Relaxed structures from a DFT study of interstitial C at the metastable form of the coincidence interface of Al-terminated θ-CuAl2(001) with N-terminated WC-type TaN(0001)

They can include metastable forms and reference structures, such as a clean host or a free molecule. Learned potentials proposed many of the starting structures, and made any amorphous part.

A slab (Al70CCu35N60Ta45), relaxed in r2SCAN with the first 48 atoms held:
211
Lattice="6.0007 6.0007 0 -12.0015 6.0007 0 0 0 35.68" pbc="T T F"
Ta 0.406 1.334 13.439
Ta 2.379 3.336 13.401
Ta -6.038 5.78 13.444
Ta -8.828 6.54 13.379
Ta -4.007 7.711 13.428
Ta -4.772 10.523 13.443
Ta -2.414 2.139 13.466
Ta -5.202 2.934 13.484
Ta -0.398 4.147 13.478
Ta -3.206 4.921 13.535
Ta 4.409 5.306 13.467
Ta 1.585 6.112 13.48
Ta -1.187 6.921 13.515
Ta -6.847 8.548 13.485
Ta -2.041 9.744 13.464
N 0.813 2.938 14.83
N -1.954 3.702 14.824
N -4.922 4.561 14.791
N -7.68 5.395 14.809
N 0.007 5.747 14.82
N -10.389 6.131 14.807
N -2.795 6.582 14.825
N -5.625 7.399 14.766
N 2.019 7.687 14.844
N -8.499 8.133 14.788
N -3.623 9.255 14.849
N -1.195 0.928 14.883
N 2.797 4.888 14.87
N -6.329 10.164 14.871
N -0.79 8.56 15.039
Al -6.528 4.344 15.823
Al -5.279 8.895 15.844
Al -0.747 2.615 15.869
Al 3.145 6.457 15.865
Al -8.827 6.557 15.943
Al -2.45 8.074 15.897
Al -5.905 11.74 15.856
Al 2.391 3.307 15.981
Cu -4.434 6.116 15.994
Al 0.831 8.003 16.276
Cu -2.296 4.646 16.617
Al 0.194 5.395 16.667
Al -6.345 6.666 17.546
Al -4.558 4.31 17.619
Cu -1.106 0.701 17.705
Cu -2.805 2.608 17.842
Cu -3.472 9.281 17.811
Cu -8.476 8.254 17.87
N -1.286 1.008 6.515
N 0.716 3.008 6.51
N -2.081 3.806 6.535
N -4.876 4.602 6.535
N 2.718 5.01 6.513
N -7.678 5.402 6.508
N -0.08 5.806 6.534
N -10.485 6.207 6.499
N -2.877 6.602 6.536
N -5.68 7.405 6.512
N 1.92 7.806 6.533
N -8.482 8.209 6.498
N -0.877 8.601 6.533
N -3.679 9.405 6.512
N -6.485 10.209 6.506
Ta 0.368 1.355 7.565
Ta -2.43 2.154 7.592
Ta -5.227 2.952 7.6
Ta 2.369 3.357 7.561
Ta -0.429 4.154 7.589
Ta -3.226 4.952 7.605
Ta 4.369 5.357 7.573
Ta -6.029 5.753 7.578
Ta 1.571 6.155 7.591
Ta -8.831 6.555 7.553
Ta -1.226 6.951 7.602
Ta -4.029 7.754 7.579
Ta -6.83 8.556 7.566
Ta -2.028 9.753 7.578
Ta -4.832 10.555 7.564
N -1.212 0.933 9.141
N 0.786 2.935 9.135
N 2.791 4.938 9.139
N -7.603 5.324 9.136
N -10.412 6.129 9.124
N -5.606 7.33 9.14
N -8.407 8.135 9.124
N -3.603 9.326 9.14
N -6.409 10.132 9.134
N -2.01 3.733 9.162
N -4.803 4.528 9.163
N -0.008 5.734 9.161
N -2.801 6.525 9.165
N 1.991 7.733 9.161
N -0.803 8.526 9.162
Ta 0.388 1.331 10.541
Ta 2.391 3.334 10.535
Ta -8.81 6.53 10.525
Ta -6.809 8.534 10.547
Ta -4.809 10.529 10.542
Ta -2.409 2.132 10.571
Ta -5.208 2.931 10.581
Ta -0.411 4.133 10.568
Ta -3.208 4.929 10.588
Ta 4.394 5.333 10.554
Ta -6.007 5.731 10.555
Ta 1.593 6.134 10.569
Ta -1.205 6.93 10.585
Ta -4.005 7.725 10.554
Ta -2.004 9.727 10.557
N -1.21 0.93 11.994
N 0.785 2.931 11.978
N -2.015 3.737 12.025
N -4.814 4.538 12.026
N 2.799 4.939 11.992
N -7.615 5.332 11.98
N -0.01 5.74 12.019
N -10.423 6.135 11.968
N -2.799 6.519 12.026
N -5.626 7.349 11.982
N 1.987 7.739 12.019
N -8.414 8.142 11.964
N -0.809 8.538 12.023
N -3.607 9.33 11.986
N -6.409 10.135 11.997
Cu 1.275 1.332 17.718
Cu 2.144 6.44 18.116
Cu -0.417 3.424 18.159
Cu -6.98 3.939 18.212
Cu -3.819 6.735 18.225
Cu -6.111 9.163 18.197
Al -8.845 5.579 18.501
Al 3.836 4.654 18.916
Al -2.353 4.795 19.197
Al -1.711 7.706 19.172
Al -5.553 11.496 19.358
Al 1.691 3 19.615
Al 0.258 5.708 19.552
Al -1.584 1.505 19.817
Al -4.38 2.544 19.755
Al -5.599 5.483 19.805
Al -7.345 7.497 19.901
Al -4.421 8.633 19.918
Cu -9.616 6.668 20.541
Cu -0.585 3.613 20.616
Cu -6.524 3.366 20.658
Cu 2.393 6.341 20.688
Cu -3.517 6.449 20.686
Cu -6.536 9.604 20.747
Al 0.381 1.501 21.792
Al -7.638 5.46 21.769
Al 4.431 5.528 21.929
Al -1.521 5.566 21.903
Al -2.566 8.543 21.876
Al -4.483 10.52 21.906
Al -2.691 2.509 21.997
Al -4.522 4.396 22.005
Al 1.435 4.463 22.023
Al -5.682 7.401 22.018
Al 0.406 7.422 22.023
Al -8.641 8.631 22.039
Cu -0.62 3.519 23.028
Cu -6.592 3.523 23.102
Cu -9.577 6.51 23.108
Cu -3.567 6.491 23.073
Cu 2.407 6.425 23.249
Cu -6.557 9.545 23.272
Al -5.712 11.753 24.031
Al -4.455 8.594 24.104
Al -1.592 1.587 24.214
Al 1.391 2.514 24.152
Al -2.652 4.417 24.185
Al -8.561 4.559 24.232
Al -1.578 7.514 24.212
Al -5.594 5.529 24.335
Al 0.3 5.516 24.32
Al -7.549 7.409 24.254
Al -4.614 2.544 24.374
Al 3.422 4.3 24.497
Cu -0.507 3.454 25.513
Cu -3.547 6.536 25.521
Cu -6.684 3.524 25.596
Al 2.507 6.465 25.777
Al -9.89 6.366 25.989
Cu -5.669 7.601 26.11
Al -6.089 10.184 26.108
Cu -0.432 0.914 26.34
Cu -2.755 2.773 26.302
Al -3.354 9.13 26.42
Cu 1.644 2.892 26.625
Al -1.909 5.102 26.665
Al -7.314 5.645 26.686
Cu -1.471 7.456 26.696
Al -4.632 4.504 26.782
Al -7.956 8.27 26.771
Cu 0.546 5.348 26.879
Cu 0.938 7.972 26.916
Cu 3.563 4.697 26.981
Al -0.541 3.229 28.036
Al -3.493 6.899 28.105
Al -1.194 9.329 28.248
Al -5.589 8.664 28.435
Al 1.171 1.231 28.534
Al -3.704 10.769 28.5
Al 2.045 6.32 28.65
Al -6.653 11.344 28.692
Al -0.686 6.403 28.862
Al 2.885 3.251 28.999
C 3.468 5.093 29.075
Al -5.634 5.52 29.108
Al -7.933 6.842 29.126
Al -2.738 4.451 29.158
Al -4.807 2.851 29.276

A slab (Al70Cu35N60Ta45), relaxed in r2SCAN with the first 48 atoms held:
210
Lattice="6.0007 6.0007 0 -12.0015 6.0007 0 0 0 35.68" pbc="T T F"
Ta 0.406 1.334 13.439
Ta 2.379 3.336 13.401
Ta -6.038 5.78 13.444
Ta -8.828 6.54 13.379
Ta -4.007 7.711 13.428
Ta -4.772 10.523 13.443
Ta -2.414 2.139 13.466
Ta -5.202 2.934 13.484
Ta -0.398 4.147 13.478
Ta -3.206 4.921 13.535
Ta 4.409 5.306 13.467
Ta 1.585 6.112 13.48
Ta -1.187 6.921 13.515
Ta -6.847 8.548 13.485
Ta -2.041 9.744 13.464
N 0.813 2.938 14.83
N -1.954 3.702 14.824
N -4.922 4.561 14.791
N -7.68 5.395 14.809
N 0.007 5.747 14.82
N -10.389 6.131 14.807
N -2.795 6.582 14.825
N -5.625 7.399 14.766
N 2.019 7.687 14.844
N -8.499 8.133 14.788
N -3.623 9.255 14.849
N -1.195 0.928 14.883
N 2.797 4.888 14.87
N -6.329 10.164 14.871
N -0.79 8.56 15.039
Al -6.528 4.344 15.823
Al -5.279 8.895 15.844
Al -0.747 2.615 15.869
Al 3.145 6.457 15.865
Al -8.827 6.557 15.943
Al -2.45 8.074 15.897
Al -5.905 11.74 15.856
Al 2.391 3.307 15.981
Cu -4.434 6.116 15.994
Al 0.831 8.003 16.276
Cu -2.296 4.646 16.617
Al 0.194 5.395 16.667
Al -6.345 6.666 17.546
Al -4.558 4.31 17.619
Cu -1.106 0.701 17.705
Cu -2.805 2.608 17.842
Cu -3.472 9.281 17.811
Cu -8.476 8.254 17.87
N -1.286 1.008 6.515
N 0.716 3.008 6.51
N -2.081 3.806 6.535
N -4.876 4.602 6.535
N 2.718 5.011 6.513
N -7.678 5.402 6.508
N -0.08 5.806 6.534
N -10.485 6.207 6.499
N -2.877 6.602 6.536
N -5.68 7.405 6.513
N 1.92 7.806 6.534
N -8.483 8.209 6.498
N -0.877 8.601 6.533
N -3.679 9.405 6.512
N -6.485 10.209 6.506
Ta 0.368 1.355 7.565
Ta -2.43 2.154 7.592
Ta -5.227 2.951 7.6
Ta 2.369 3.357 7.561
Ta -0.429 4.154 7.59
Ta -3.226 4.951 7.605
Ta 4.369 5.357 7.573
Ta -6.029 5.753 7.578
Ta 1.571 6.155 7.591
Ta -8.831 6.555 7.553
Ta -1.227 6.951 7.603
Ta -4.029 7.754 7.579
Ta -6.83 8.556 7.566
Ta -2.028 9.753 7.578
Ta -4.832 10.555 7.564
N -1.212 0.933 9.141
N 0.786 2.936 9.135
N 2.791 4.938 9.14
N -7.603 5.324 9.136
N -10.412 6.129 9.124
N -5.606 7.33 9.14
N -8.407 8.135 9.125
N -3.603 9.326 9.14
N -6.409 10.132 9.134
N -2.01 3.733 9.162
N -4.803 4.528 9.164
N -0.008 5.734 9.162
N -2.801 6.525 9.166
N 1.991 7.733 9.161
N -0.803 8.526 9.162
Ta 0.387 1.331 10.542
Ta 2.391 3.334 10.535
Ta -8.81 6.53 10.525
Ta -6.809 8.534 10.547
Ta -4.809 10.529 10.542
Ta -2.409 2.132 10.571
Ta -5.208 2.931 10.581
Ta -0.411 4.133 10.568
Ta -3.208 4.929 10.589
Ta 4.394 5.333 10.554
Ta -6.007 5.731 10.555
Ta 1.593 6.134 10.57
Ta -1.205 6.93 10.585
Ta -4.005 7.725 10.555
Ta -2.004 9.727 10.557
N -1.21 0.929 11.994
N 0.785 2.931 11.978
N -2.016 3.737 12.025
N -4.814 4.538 12.026
N 2.8 4.939 11.992
N -7.616 5.333 11.98
N -0.01 5.74 12.019
N -10.423 6.135 11.968
N -2.799 6.519 12.026
N -5.626 7.349 11.982
N 1.987 7.739 12.019
N -8.414 8.142 11.964
N -0.809 8.538 12.023
N -3.607 9.33 11.987
N -6.409 10.135 11.997
Cu 1.272 1.323 17.705
Cu 2.13 6.441 18.093
Cu -0.421 3.422 18.172
Cu -6.984 3.922 18.21
Cu -3.825 6.724 18.237
Cu -6.103 9.145 18.2
Al -8.845 5.583 18.513
Al 3.829 4.653 18.906
Al -2.359 4.779 19.218
Al -1.71 7.683 19.187
Al -5.545 11.489 19.36
Al 0.267 5.669 19.533
Al 1.686 2.956 19.61
Al -4.411 2.566 19.741
Al -1.561 1.53 19.805
Al -5.601 5.466 19.814
Al -7.348 7.47 19.906
Al -4.404 8.616 19.925
Cu 2.39 6.368 20.618
Cu -9.613 6.639 20.599
Cu -6.551 3.365 20.66
Cu -0.569 3.599 20.654
Cu -3.514 6.434 20.704
Cu -6.526 9.578 20.718
Al 0.388 1.515 21.825
Al -7.64 5.458 21.805
Al 4.424 5.518 21.792
Al -1.517 5.557 21.929
Al -2.566 8.502 21.916
Al -4.476 10.495 21.921
Al -2.668 2.558 21.982
Al -4.515 4.395 22.004
Al 1.451 4.47 21.969
Al -5.671 7.384 22.021
Al 0.395 7.405 21.975
Al -8.664 8.571 22.026
Cu -6.586 3.478 23.092
Cu -0.588 3.528 23.093
Cu -3.548 6.485 23.107
Cu -9.617 6.492 23.228
Cu 2.437 6.483 23.153
Cu -6.573 9.51 23.228
Al -5.889 11.765 23.899
Al -8.62 4.391 24.174
Al 3.33 4.385 24.193
Al -4.519 8.494 24.21
Al -1.67 1.704 24.27
Al -4.583 2.507 24.306
Al 1.35 2.495 24.317
Al -2.611 4.468 24.254
Al 0.469 5.415 24.287
Al -5.623 5.551 24.265
Al -1.502 7.402 24.304
Al -7.586 7.484 24.319
Cu -6.652 3.502 25.513
Cu -3.616 6.545 25.55
Cu -0.515 3.483 25.776
Al -10.004 6.114 25.793
Al -6.329 9.882 25.802
Al 2.614 6.428 25.905
Cu -0.696 0.53 26.15
Cu -2.898 2.885 26.202
Cu 1.919 4.005 26.236
Cu -5.827 7.435 26.251
Al -7.472 5.582 26.369
Cu 0.23 5.827 26.679
Al -3.597 9.377 26.673
Al -4.731 4.632 26.837
Al -2.066 5.153 26.847
Cu -1.723 7.659 26.787
Cu 0.88 8.125 26.844
Al -8.29 8.228 26.996
Al 0.864 2.006 27.386
Cu 3.963 4.836 27.418
Al -5.594 11.382 28.073
Al -6.95 3.548 28.168
Al -3.703 6.969 28.16
Al -5.833 8.814 28.433
Al -9.079 5.961 28.499
Al 1.961 6.146 28.549
Al -0.157 4.184 28.563
Al -6.241 6.134 28.702
Al -0.734 6.839 28.92
Al 2.415 3.575 29.021
Al -4.432 2.748 29.152
Al -2.714 4.718 29.383
Al -7.863 7.872 29.874

A slab (Al70CCu35N60Ta45), relaxed in r2SCAN with the first 48 atoms held:
211
Lattice="6.0007 6.0007 0 -12.0015 6.0007 0 0 0 35.68" pbc="T T F"
Ta 0.406 1.334 13.439
Ta 2.379 3.336 13.401
Ta -6.038 5.78 13.444
Ta -8.828 6.54 13.379
Ta -4.007 7.711 13.428
Ta -4.772 10.523 13.443
Ta -2.414 2.139 13.466
Ta -5.202 2.934 13.484
Ta -0.398 4.147 13.478
Ta -3.206 4.921 13.535
Ta 4.409 5.306 13.467
Ta 1.585 6.112 13.48
Ta -1.187 6.921 13.515
Ta -6.847 8.548 13.485
Ta -2.041 9.744 13.464
N 0.813 2.938 14.83
N -1.954 3.702 14.824
N -4.922 4.561 14.791
N -7.68 5.395 14.809
N 0.007 5.747 14.82
N -10.389 6.131 14.807
N -2.795 6.582 14.825
N -5.625 7.399 14.766
N 2.019 7.687 14.844
N -8.499 8.133 14.788
N -3.623 9.255 14.849
N -1.195 0.928 14.883
N 2.797 4.888 14.87
N -6.329 10.164 14.871
N -0.79 8.56 15.039
Al -6.528 4.344 15.823
Al -5.279 8.895 15.844
Al -0.747 2.615 15.869
Al 3.145 6.457 15.865
Al -8.827 6.557 15.943
Al -2.45 8.074 15.897
Al -5.905 11.74 15.856
Al 2.391 3.307 15.981
Cu -4.434 6.116 15.994
Al 0.831 8.003 16.276
Cu -2.296 4.646 16.617
Al 0.194 5.395 16.667
Al -6.345 6.666 17.546
Al -4.558 4.31 17.619
Cu -1.106 0.701 17.705
Cu -2.805 2.608 17.842
Cu -3.472 9.281 17.811
Cu -8.476 8.254 17.87
N -1.285 1.008 6.515
N 0.716 3.008 6.51
N -2.081 3.806 6.535
N -4.876 4.602 6.535
N 2.718 5.01 6.513
N -7.678 5.402 6.508
N -0.08 5.806 6.534
N -10.485 6.207 6.499
N -2.877 6.602 6.536
N -5.68 7.405 6.512
N 1.92 7.806 6.533
N -8.482 8.209 6.498
N -0.876 8.601 6.533
N -3.679 9.405 6.512
N -6.485 10.209 6.506
Ta 0.368 1.355 7.564
Ta -2.43 2.154 7.592
Ta -5.227 2.951 7.6
Ta 2.369 3.357 7.561
Ta -0.429 4.154 7.589
Ta -3.226 4.951 7.605
Ta 4.369 5.357 7.573
Ta -6.029 5.753 7.578
Ta 1.571 6.155 7.591
Ta -8.831 6.555 7.553
Ta -1.226 6.951 7.602
Ta -4.029 7.754 7.579
Ta -6.83 8.556 7.566
Ta -2.028 9.753 7.578
Ta -4.831 10.555 7.564
N -1.212 0.933 9.141
N 0.786 2.935 9.135
N 2.791 4.938 9.14
N -7.603 5.324 9.136
N -10.412 6.129 9.124
N -5.606 7.33 9.14
N -8.407 8.135 9.124
N -3.603 9.326 9.14
N -6.409 10.132 9.134
N -2.01 3.733 9.162
N -4.803 4.528 9.163
N -0.008 5.734 9.161
N -2.801 6.525 9.165
N 1.991 7.733 9.161
N -0.803 8.526 9.162
Ta 0.388 1.331 10.541
Ta 2.391 3.334 10.535
Ta -8.81 6.53 10.524
Ta -6.809 8.534 10.546
Ta -4.809 10.529 10.542
Ta -2.409 2.132 10.57
Ta -5.207 2.931 10.581
Ta -0.411 4.133 10.568
Ta -3.208 4.929 10.588
Ta 4.394 5.333 10.554
Ta -6.007 5.731 10.555
Ta 1.593 6.134 10.569
Ta -1.205 6.93 10.585
Ta -4.005 7.725 10.554
Ta -2.004 9.727 10.557
N -1.21 0.93 11.993
N 0.785 2.931 11.978
N -2.016 3.737 12.025
N -4.814 4.537 12.027
N 2.799 4.939 11.992
N -7.615 5.332 11.98
N -0.011 5.74 12.019
N -10.423 6.135 11.968
N -2.799 6.518 12.026
N -5.625 7.348 11.982
N 1.987 7.739 12.019
N -8.415 8.142 11.964
N -0.809 8.538 12.023
N -3.607 9.33 11.986
N -6.409 10.135 11.997
Cu 1.275 1.35 17.726
Cu 2.105 6.455 18.092
Cu -0.427 3.432 18.174
Cu -6.978 3.911 18.221
Cu -3.808 6.716 18.233
Cu -6.107 9.134 18.171
Al -8.826 5.576 18.487
Al 3.824 4.666 18.825
Al -2.372 4.776 19.238
Al -1.726 7.693 19.217
Al -5.534 11.464 19.267
Al 1.685 3.021 19.63
Al 0.244 5.699 19.553
Al -1.566 1.524 19.815
Al -4.371 2.558 19.782
Al -5.594 5.464 19.812
Al -7.349 7.461 19.897
Al -4.418 8.599 19.908
Cu -9.648 6.664 20.518
Cu 2.393 6.321 20.624
Cu -6.562 9.609 20.609
Cu -6.542 3.365 20.674
Cu -0.58 3.615 20.654
Cu -3.528 6.431 20.739
Al -7.669 5.446 21.747
Al 0.358 1.493 21.836
Al 4.421 5.52 21.852
Al -1.528 5.569 21.95
Al -2.588 8.504 21.934
Al -4.52 10.502 21.852
Al -2.676 2.485 22.025
Al -4.511 4.377 22.035
Al -5.645 7.348 21.986
Al 0.405 7.416 22.002
Al -8.728 8.608 21.998
Al 1.414 4.491 22.051
Cu -6.6 9.468 23.027
Cu -6.619 3.492 23.118
Cu -0.631 3.516 23.068
Cu -9.64 6.482 23.096
Cu 2.416 6.442 23.212
Cu -3.563 6.486 23.165
Al -5.785 11.58 24.024
Al -7.526 7.354 24.084
Al -8.63 4.498 24.15
Al -4.61 8.585 24.186
Al -1.549 1.526 24.269
Al 1.374 2.471 24.251
Al -2.656 4.43 24.299
Al 0.303 5.556 24.333
Al -4.633 2.529 24.358
Al 3.51 4.395 24.351
Al -5.611 5.478 24.352
Al -1.632 7.495 24.407
Cu -0.572 3.491 25.504
Cu -6.769 3.488 25.638
Cu -3.686 6.543 25.611
Al -10.036 6.203 25.939
Al 2.514 6.5 25.873
Cu -5.899 7.588 26.13
Cu -2.792 2.788 26.253
Cu 0.222 7.258 26.263
Al -6.145 10.193 26.314
Al -3.43 9.451 26.438
Al -8.236 8.243 26.462
Al -7.364 5.623 26.613
Al -4.697 4.465 26.739
Cu 1.366 2.536 26.767
Cu 0.853 4.928 26.844
Al -1.864 5.234 26.826
Cu 3.411 4.548 26.853
Cu -2.011 7.659 27.041
Al -0.798 3.099 28.047
Cu 4.037 6.899 27.964
Al -4.163 7.128 28.042
Al 0.5 0.706 28.248
Al -0.623 9.127 28.254
Al -4.086 2.125 28.38
Al -6.622 7.997 28.647
Al -8.812 6.169 28.744
Al -0.349 6.421 28.679
Al -4.605 10.086 28.716
C -1.462 4.805 28.799
Al 2.674 2.877 28.895
Al 2.216 5.498 28.895
Al -7.177 10.698 28.913
Al -3.352 4.576 29.223
Al -5.935 5.426 29.236

A slab (Al70Cu35N60Ta45), relaxed in r2SCAN with the first 48 atoms held:
210
Lattice="6.0007 6.0007 0 -12.0015 6.0007 0 0 0 35.68" pbc="T T F"
Ta 0.406 1.334 13.439
Ta 2.379 3.336 13.401
Ta -6.038 5.78 13.444
Ta -8.828 6.54 13.379
Ta -4.007 7.711 13.428
Ta -4.772 10.523 13.443
Ta -2.414 2.139 13.466
Ta -5.202 2.934 13.484
Ta -0.398 4.147 13.478
Ta -3.206 4.921 13.535
Ta 4.409 5.306 13.467
Ta 1.585 6.112 13.48
Ta -1.187 6.921 13.515
Ta -6.847 8.548 13.485
Ta -2.041 9.744 13.464
N 0.813 2.938 14.83
N -1.954 3.702 14.824
N -4.922 4.561 14.791
N -7.68 5.395 14.809
N 0.007 5.747 14.82
N -10.389 6.131 14.807
N -2.795 6.582 14.825
N -5.625 7.399 14.766
N 2.019 7.687 14.844
N -8.499 8.133 14.788
N -3.623 9.255 14.849
N -1.195 0.928 14.883
N 2.797 4.888 14.87
N -6.329 10.164 14.871
N -0.79 8.56 15.039
Al -6.528 4.344 15.823
Al -5.279 8.895 15.844
Al -0.747 2.615 15.869
Al 3.145 6.457 15.865
Al -8.827 6.557 15.943
Al -2.45 8.074 15.897
Al -5.905 11.74 15.856
Al 2.391 3.307 15.981
Cu -4.434 6.116 15.994
Al 0.831 8.003 16.276
Cu -2.296 4.646 16.617
Al 0.194 5.395 16.667
Al -6.345 6.666 17.546
Al -4.558 4.31 17.619
Cu -1.106 0.701 17.705
Cu -2.805 2.608 17.842
Cu -3.472 9.281 17.811
Cu -8.476 8.254 17.87
N -1.285 1.008 6.515
N 0.716 3.008 6.51
N -2.081 3.806 6.535
N -4.876 4.602 6.535
N 2.718 5.011 6.513
N -7.678 5.402 6.508
N -0.08 5.806 6.534
N -10.485 6.207 6.499
N -2.877 6.602 6.536
N -5.68 7.405 6.512
N 1.92 7.806 6.533
N -8.482 8.209 6.498
N -0.877 8.601 6.533
N -3.679 9.405 6.512
N -6.485 10.209 6.506
Ta 0.368 1.355 7.565
Ta -2.43 2.154 7.592
Ta -5.227 2.952 7.6
Ta 2.369 3.357 7.561
Ta -0.429 4.154 7.589
Ta -3.226 4.952 7.605
Ta 4.369 5.357 7.573
Ta -6.029 5.753 7.578
Ta 1.571 6.155 7.591
Ta -8.831 6.555 7.553
Ta -1.226 6.951 7.603
Ta -4.029 7.754 7.579
Ta -6.83 8.556 7.566
Ta -2.028 9.753 7.578
Ta -4.831 10.555 7.564
N -1.212 0.933 9.141
N 0.786 2.935 9.135
N 2.791 4.938 9.14
N -7.603 5.325 9.136
N -10.412 6.129 9.124
N -5.606 7.33 9.14
N -8.407 8.135 9.124
N -3.603 9.326 9.14
N -6.409 10.132 9.134
N -2.01 3.733 9.162
N -4.803 4.528 9.163
N -0.008 5.734 9.161
N -2.801 6.525 9.165
N 1.991 7.733 9.161
N -0.803 8.526 9.162
Ta 0.388 1.331 10.541
Ta 2.391 3.334 10.535
Ta -8.81 6.53 10.524
Ta -6.809 8.534 10.547
Ta -4.809 10.529 10.542
Ta -2.409 2.132 10.57
Ta -5.208 2.931 10.581
Ta -0.411 4.133 10.568
Ta -3.208 4.929 10.588
Ta 4.394 5.333 10.554
Ta -6.007 5.731 10.555
Ta 1.593 6.134 10.569
Ta -1.205 6.93 10.585
Ta -4.005 7.725 10.554
Ta -2.004 9.727 10.557
N -1.21 0.93 11.993
N 0.785 2.931 11.978
N -2.016 3.737 12.025
N -4.814 4.538 12.026
N 2.799 4.939 11.992
N -7.615 5.332 11.98
N -0.011 5.74 12.019
N -10.423 6.134 11.968
N -2.799 6.519 12.026
N -5.626 7.348 11.982
N 1.987 7.739 12.018
N -8.414 8.142 11.964
N -0.809 8.538 12.023
N -3.607 9.33 11.986
N -6.409 10.135 11.997
Cu 1.277 1.354 17.729
Cu 2.113 6.45 18.102
Cu -0.439 3.448 18.168
Cu -6.973 3.904 18.216
Cu -3.814 6.721 18.232
Cu -6.099 9.14 18.179
Al -8.817 5.571 18.47
Al 3.848 4.676 18.863
Al -2.384 4.77 19.244
Al -1.729 7.693 19.22
Al -5.529 11.482 19.281
Al 1.685 3.074 19.591
Al 0.238 5.722 19.563
Al -1.578 1.525 19.812
Al -4.388 2.546 19.767
Al -5.591 5.472 19.808
Al -7.311 7.481 19.888
Al -4.406 8.616 19.909
Cu -9.627 6.723 20.448
Cu -0.575 3.619 20.639
Cu -6.533 9.621 20.648
Cu -6.539 3.373 20.672
Cu 2.39 6.344 20.655
Cu -3.527 6.444 20.725
Al 0.383 1.504 21.801
Al -7.628 5.459 21.756
Al -4.488 10.504 21.848
Al 4.437 5.538 21.876
Al -1.531 5.572 21.934
Al -2.587 8.519 21.922
Al -2.675 2.479 22.023
Al -4.506 4.391 22.018
Al -5.622 7.395 22.009
Al 0.399 7.425 22.02
Al -8.673 8.672 21.956
Al 1.432 4.489 22.055
Cu -0.607 3.494 23.032
Cu -9.589 6.503 22.968
Cu -6.617 3.507 23.107
Cu -6.558 9.504 23.105
Cu -3.568 6.493 23.161
Cu 2.396 6.46 23.244
Al -7.549 7.369 24.043
Al -5.68 11.637 24.007
Al 1.457 2.416 24.249
Al -2.675 4.401 24.192
Al -8.651 4.531 24.203
Al -4.541 8.603 24.244
Al -1.544 1.494 24.283
Al 3.487 4.461 24.349
Al -5.596 5.508 24.334
Al 0.301 5.553 24.332
Al -1.639 7.511 24.35
Al -4.676 2.525 24.433
Cu -0.504 3.449 25.426
Cu -6.694 3.513 25.585
Cu -3.679 6.655 25.66
Al 2.421 6.602 25.935
Al -10.152 6.068 26.147
Cu -6.012 7.553 26.08
Cu -2.738 2.901 26.214
Al -6.223 10.098 26.152
Cu -0.037 7.185 26.312
Al -8.37 8.274 26.373
Al -1.695 5.323 26.477
Al -7.493 5.582 26.535
Al -3.079 9.103 26.542
Al -4.646 4.515 26.729
Cu 1.284 2.472 26.761
Cu 3.407 4.642 26.842
Cu 0.86 4.9 26.912
Cu -1.931 1.036 27.899
Cu -2.143 7.244 27.9
Al -0.848 3.258 27.995
Al -4.479 7.067 28.062
Al -0.468 8.963 28.134
Al -4.592 10.299 28.398
Al 0.511 0.9 28.479
Al -3.744 2.609 28.57
Al -6.719 8.255 28.561
Al -8.821 6.417 28.724
Al 2.621 3.095 28.824
Al 4.832 4.865 28.857
Al 2.22 5.8 28.859
Al -0.365 5.963 28.851
Al -2.909 5.049 29.034
Al -6.282 5.405 29.019
